Relaxed crystal structures

ZrTi2Ni3As (P4/nmm), relaxed in r2SCAN:
{"group": "P4/nmm", "origin": 2, "cell": {"a": 3.71, "c": 14.498}, "sites": [["Zr", "2c", 0.25, 0.25, 0.4263], ["Ti", "2a", 0.75, 0.25, 0], ["Ti", "2c", 0.25, 0.25, 0.8442], ["Ni", "2c", 0.25, 0.25, 0.1484], ["Ni", "4f", 0.75, 0.25, 0.269], ["As", "2c", 0.25, 0.25, 0.6202]]}

ZrTi2Ni3As (Cmcm), relaxed in r2SCAN:
{"group": "Cmcm", "cell": {"a": 3.578, "b": 9.509, "c": 12.171}, "sites": [["Zr", "4c", 0, 0.0385, 0.25], ["Ti", "8f", 0, 0.3251, 0.0892], ["Ni", "8f", 0, 0.6129, 0.0988], ["Ni", "4a", 0, 0, 0], ["As", "4c", 0, 0.7633, 0.25]]}

ZrTi2Ni3As (P1), no spin, relaxed in r2SCAN:
{"group": "P1", "cell": {"a": 7.012, "b": 6.887, "c": 6.943, "alpha": 113.01, "beta": 114.62, "gamma": 114.87}, "sites": [["Ti", "1a", 0.277, 0.4045, 0.023], ["Ti", "1a", 0.7013, 0.6041, 0.951], ["Ti", "1a", -0.0299, 0.2752, 0.3907], ["Zr", "1a", 0.9273, 0.7313, 0.5712], ["Zr", "1a", 0.3712, 0.0574, 0.2481], ["Ti", "1a", 0.5677, 0.9727, 0.6503], ["As", "1a", 0.5378, 0.2199, 0.006], ["Ni", "1a", 0.4479, 0.7832, 0.905], ["Ni", "1a", 0.0427, 0.5411, 0.205], ["As", "1a", 0.9352, 0.4573, 0.7775], ["Ni", "1a", 0.183, 0.0697, 0.5057], ["Ni", "1a", 0.7283, 0.9281, 0.3991], ["Ni", "1a", -0.0774, 0.0262, 0.0004], ["Ni", "1a", 0.4093, 0.5106, 0.4881]]}

ZrTi2Ni3As (Pmm2), relaxed in r2SCAN:
{"group": "Pmm2", "cell": {"a": 3.721, "b": 3.713, "c": 14.33}, "sites": [["Ti", "1b", 0, 0.5, 0], ["Ti", "1c", 0.5, 0, 0.0052], ["Ni", "1a", 0, 0, 0.1318], ["Ni", "1d", 0.5, 0.5, 0.1325], ["Ti", "1b", 0, 0.5, 0.247], ["Ni", "1c", 0.5, 0, 0.2544], ["Ni", "1a", 0, 0, 0.3714], ["Ni", "1d", 0.5, 0.5, 0.3731], ["Ti", "1b", 0, 0.5, 0.4851], ["Ni", "1c", 0.5, 0, 0.4969], ["As", "1a", 0, 0, 0.615], ["Zr", "1d", 0.5, 0.5, 0.6672], ["Zr", "1a", 0, 0, 0.813], ["As", "1d", 0.5, 0.5, 0.8675]]}

ZrTi2Ni3As (Pmm2), relaxed in r2SCAN:
{"group": "Pmm2", "cell": {"a": 3.695, "b": 3.693, "c": 72.137}, "sites": [["Ti", "1b", 0, 0.5, 0], ["Ti", "1c", 0.5, 0, 0.0007], ["Ni", "1a", 0, 0, 0.0261], ["Ni", "1d", 0.5, 0.5, 0.0263], ["Ti", "1b", 0, 0.5, 0.0493], ["Ni", "1c", 0.5, 0, 0.0505], ["Ni", "1a", 0, 0, 0.0741], ["Ni", "1d", 0.5, 0.5, 0.0741], ["Ti", "1b", 0, 0.5, 0.0975], ["Ni", "1c", 0.5, 0, 0.098], ["Ni", "1a", 0, 0, 0.1218], ["Ni", "1d", 0.5, 0.5, 0.1218], ["Ti", "1b", 0, 0.5, 0.1454], ["Ni", "1c", 0.5, 0, 0.1456], ["Ni", "1a", 0, 0, 0.1695], ["Ni", "1d", 0.5, 0.5, 0.1695], ["Ti", "1b", 0, 0.5, 0.1932], ["Ni", "1c", 0.5, 0, 0.1933], ["Ni", "1a", 0, 0, 0.2172], ["Ni", "1d", 0.5, 0.5, 0.2172], ["Ti", "1b", 0, 0.5, 0.241], ["Ni", "1c", 0.5, 0, 0.2411], ["Ni", "1a", 0, 0, 0.2649], ["Ni", "1d", 0.5, 0.5, 0.2649], ["Ti", "1b", 0, 0.5, 0.2887], ["Ni", "1c", 0.5, 0, 0.2888], ["Ni", "1a", 0, 0, 0.3127], ["Ni", "1d", 0.5, 0.5, 0.3127], ["Ti", "1b", 0, 0.5, 0.3365], ["Ni", "1c", 0.5, 0, 0.3365], ["Ni", "1a", 0, 0, 0.3604], ["Ni", "1d", 0.5, 0.5, 0.3604], ["Ti", "1b", 0, 0.5, 0.3842], ["Ni", "1c", 0.5, 0, 0.3843], ["Ni", "1a", 0, 0, 0.4081], ["Ni", "1d", 0.5, 0.5, 0.4081], ["Ti", "1b", 0, 0.5, 0.432], ["Ni", "1c", 0.5, 0, 0.432], ["Ni", "1a", 0, 0, 0.4557], ["Ni", "1d", 0.5, 0.5, 0.4561], ["Ti", "1b", 0, 0.5, 0.4789], ["Ni", "1c", 0.5, 0, 0.481], ["As", "1a", 0, 0, 0.5046], ["Zr", "1d", 0.5, 0.5, 0.5151], ["Zr", "1a", 0, 0, 0.5441], ["As", "1d", 0.5, 0.5, 0.5549], ["Ti", "1b", 0, 0.5, 0.5818], ["Ti", "1c", 0.5, 0, 0.5819], ["As", "1d", 0.5, 0.5, 0.6087], ["Zr", "1a", 0, 0, 0.6197], ["Zr", "1d", 0.5, 0.5, 0.6485], ["As", "1a", 0, 0, 0.6595], ["Ti", "1b", 0, 0.5, 0.6864], ["Ti", "1c", 0.5, 0, 0.6864], ["As", "1a", 0, 0, 0.7133], ["Zr", "1d", 0.5, 0.5, 0.7243], ["Zr", "1a", 0, 0, 0.7532], ["As", "1d", 0.5, 0.5, 0.7642], ["Ti", "1b", 0, 0.5, 0.791], ["Ti", "1c", 0.5, 0, 0.7911], ["As", "1d", 0.5, 0.5, 0.8179], ["Zr", "1a", 0, 0, 0.8289], ["Zr", "1d", 0.5, 0.5, 0.8578], ["As", "1a", 0, 0, 0.8688], ["Ti", "1b", 0, 0.5, 0.8957], ["Ti", "1c", 0.5, 0, 0.8957], ["As", "1a", 0, 0, 0.9225], ["Zr", "1d", 0.5, 0.5, 0.9335], ["Zr", "1a", 0, 0, 0.9623], ["As", "1d", 0.5, 0.5, 0.9735]]}

ZrTi2Ni3As (Cmmm), relaxed in r2SCAN:
{"group": "Cmmm", "cell": {"a": 3.656, "b": 30.355, "c": 3.683}, "sites": [["Ti", "2b", 0.5, 0, 0], ["Ti", "2d", 0, 0, 0.5], ["As", "4i", 0, 0.0648, 0], ["Zr", "4j", 0, 0.4087, 0.5], ["Ti", "4i", 0, 0.1624, 0], ["Ni", "4j", 0, 0.3271, 0.5], ["Ni", "4i", 0, 0.2781, 0], ["Ni", "4j", 0, 0.2231, 0.5]]}

ZrTi2Ni3As (P4/nmm), relaxed in r2SCAN:
{"group": "P4/nmm", "origin": 2, "cell": {"a": 3.775, "c": 13.931}, "sites": [["Ni", "2a", 0.75, 0.25, 0], ["Ti", "2c", 0.25, 0.25, 0.1283], ["Ti", "2c", 0.25, 0.25, 0.8655], ["Ni", "4f", 0.75, 0.25, 0.2637], ["Zr", "2c", 0.25, 0.25, 0.423], ["As", "2c", 0.25, 0.25, 0.6258]]}

Ti3Ni3As (Pmm2), no spin, relaxed in r2SCAN:
{"group": "Pmm2", "cell": {"a": 3.626, "b": 3.621, "c": 70.869}, "sites": [["Ti", "1b", 0, 0.5, -0.0008], ["Ti", "1c", 0.5, 0, 0], ["Ni", "1a", 0, 0, 0.0265], ["Ni", "1d", 0.5, 0.5, 0.0269], ["Ti", "1b", 0, 0.5, 0.0506], ["Ni", "1c", 0.5, 0, 0.052], ["Ni", "1a", 0, 0, 0.0765], ["Ni", "1d", 0.5, 0.5, 0.0765], ["Ti", "1b", 0, 0.5, 0.1007], ["Ni", "1c", 0.5, 0, 0.1013], ["Ni", "1a", 0, 0, 0.1261], ["Ni", "1d", 0.5, 0.5, 0.1261], ["Ti", "1b", 0, 0.5, 0.1505], ["Ni", "1c", 0.5, 0, 0.1509], ["Ni", "1a", 0, 0, 0.1757], ["Ni", "1d", 0.5, 0.5, 0.1757], ["Ti", "1b", 0, 0.5, 0.2003], ["Ni", "1c", 0.5, 0, 0.2005], ["Ni", "1a", 0, 0, 0.2253], ["Ni", "1d", 0.5, 0.5, 0.2253], ["Ti", "1b", 0, 0.5, 0.25], ["Ni", "1c", 0.5, 0, 0.2501], ["Ni", "1a", 0, 0, 0.2749], ["Ni", "1d", 0.5, 0.5, 0.2749], ["Ti", "1b", 0, 0.5, 0.2997], ["Ni", "1c", 0.5, 0, 0.2997], ["Ni", "1a", 0, 0, 0.3245], ["Ni", "1d", 0.5, 0.5, 0.3245], ["Ti", "1b", 0, 0.5, 0.3493], ["Ni", "1c", 0.5, 0, 0.3493], ["Ni", "1a", 0, 0, 0.3742], ["Ni", "1d", 0.5, 0.5, 0.3742], ["Ti", "1b", 0, 0.5, 0.399], ["Ni", "1c", 0.5, 0, 0.399], ["Ni", "1a", 0, 0, 0.4238], ["Ni", "1d", 0.5, 0.5, 0.4238], ["Ti", "1b", 0, 0.5, 0.4487], ["Ni", "1c", 0.5, 0, 0.4486], ["Ni", "1a", 0, 0, 0.4732], ["Ni", "1d", 0.5, 0.5, 0.4736], ["Ti", "1b", 0, 0.5, 0.4976], ["Ni", "1c", 0.5, 0, 0.4993], ["As", "1a", 0, 0, 0.5242], ["Ti", "1d", 0.5, 0.5, 0.532], ["Ti", "1a", 0, 0, 0.5606], ["As", "1d", 0.5, 0.5, 0.5689], ["Ti", "1b", 0, 0.5, 0.5966], ["Ti", "1c", 0.5, 0, 0.5966], ["As", "1d", 0.5, 0.5, 0.6242], ["Ti", "1a", 0, 0, 0.6328], ["Ti", "1d", 0.5, 0.5, 0.6611], ["As", "1a", 0, 0, 0.6697], ["Ti", "1b", 0, 0.5, 0.6973], ["Ti", "1c", 0.5, 0, 0.6973], ["As", "1a", 0, 0, 0.725], ["Ti", "1d", 0.5, 0.5, 0.7336], ["Ti", "1a", 0, 0, 0.7619], ["As", "1d", 0.5, 0.5, 0.7705], ["Ti", "1b", 0, 0.5, 0.7981], ["Ti", "1c", 0.5, 0, 0.7981], ["As", "1d", 0.5, 0.5, 0.8258], ["Ti", "1a", 0, 0, 0.8344], ["Ti", "1d", 0.5, 0.5, 0.8626], ["As", "1a", 0, 0, 0.8713], ["Ti", "1b", 0, 0.5, 0.8989], ["Ti", "1c", 0.5, 0, 0.8989], ["As", "1a", 0, 0, 0.9265], ["Ti", "1d", 0.5, 0.5, 0.9351], ["Ti", "1a", 0, 0, 0.9634], ["As", "1d", 0.5, 0.5, 0.9722]]}

Ti3Ni3As (P1), no spin, relaxed in r2SCAN:
{"group": "P1", "cell": {"a": 7.047, "b": 6.744, "c": 6.682, "alpha": 111.44, "beta": 114.85, "gamma": 116.37}, "sites": [["Ti", "1a", 0.277, 0.4045, 0.023], ["Ti", "1a", 0.7104, 0.6178, 0.9611], ["Ti", "1a", 0.9475, 0.2555, 0.3698], ["Ti", "1a", 0.9388, 0.7295, 0.576], ["Ti", "1a", 0.3691, 0.0625, 0.2525], ["Ti", "1a", 0.5402, 0.9736, 0.6487], ["As", "1a", 0.529, 0.2242, 0.0205], ["Ni", "1a", 0.4212, 0.7683, 0.9132], ["Ni", "1a", 0.0322, 0.5419, 0.2007], ["As", "1a", 0.9321, 0.4648, 0.7746], ["Ni", "1a", 0.1858, 0.0674, 0.5115], ["Ni", "1a", 0.7459, 0.9343, 0.4421], ["Ni", "1a", 0.9074, 0.0134, -0.0386], ["Ni", "1a", 0.3951, 0.4946, 0.4773]]}

ZrTi2Ni3As (Pmmn), relaxed in r2SCAN:
{"group": "Pmmn", "origin": 2, "cell": {"a": 3.743, "b": 3.735, "c": 14.209}, "sites": [["Ti", "2b", 0.25, 0.75, -0.0108], ["Ni", "2a", 0.25, 0.25, 0.1309], ["Ni", "2a", 0.25, 0.25, 0.8674], ["Ti", "2b", 0.25, 0.75, 0.243], ["Ni", "2b", 0.25, 0.75, 0.7403], ["As", "2a", 0.25, 0.25, 0.3748], ["Zr", "2a", 0.25, 0.25, 0.574]]}

ZrTi2Ni3As (Pmmn), relaxed in r2SCAN:
{"group": "Pmmn", "origin": 2, "cell": {"a": 3.667, "b": 3.702, "c": 43.66}, "sites": [["Zr", "2a", 0.25, 0.25, 0.0238], ["Zr", "2a", 0.25, 0.25, 0.1492], ["Zr", "2a", 0.25, 0.25, 0.8035], ["Ti", "2a", 0.25, 0.25, 0.5378], ["Ti", "2b", 0.25, 0.75, 0.0866], ["Ti", "2b", 0.25, 0.75, 0.2581], ["Ti", "2b", 0.25, 0.75, 0.5868], ["Ti", "2b", 0.25, 0.75, 0.6662], ["Ti", "2b", 0.25, 0.75, 0.9136], ["Ni", "2a", 0.25, 0.25, 0.2955], ["Ni", "2a", 0.25, 0.25, 0.3751], ["Ni", "2a", 0.25, 0.25, 0.4571], ["Ni", "2a", 0.25, 0.25, 0.6245], ["Ni", "2a", 0.25, 0.25, 0.7052], ["Ni", "2b", 0.25, 0.75, 0.3362], ["Ni", "2b", 0.25, 0.75, 0.4158], ["Ni", "2b", 0.25, 0.75, 0.5006], ["Ni", "2b", 0.25, 0.75, 0.7478], ["As", "2a", 0.25, 0.25, 0.2149], ["As", "2a", 0.25, 0.25, 0.8689], ["As", "2a", 0.25, 0.25, 0.958]]}
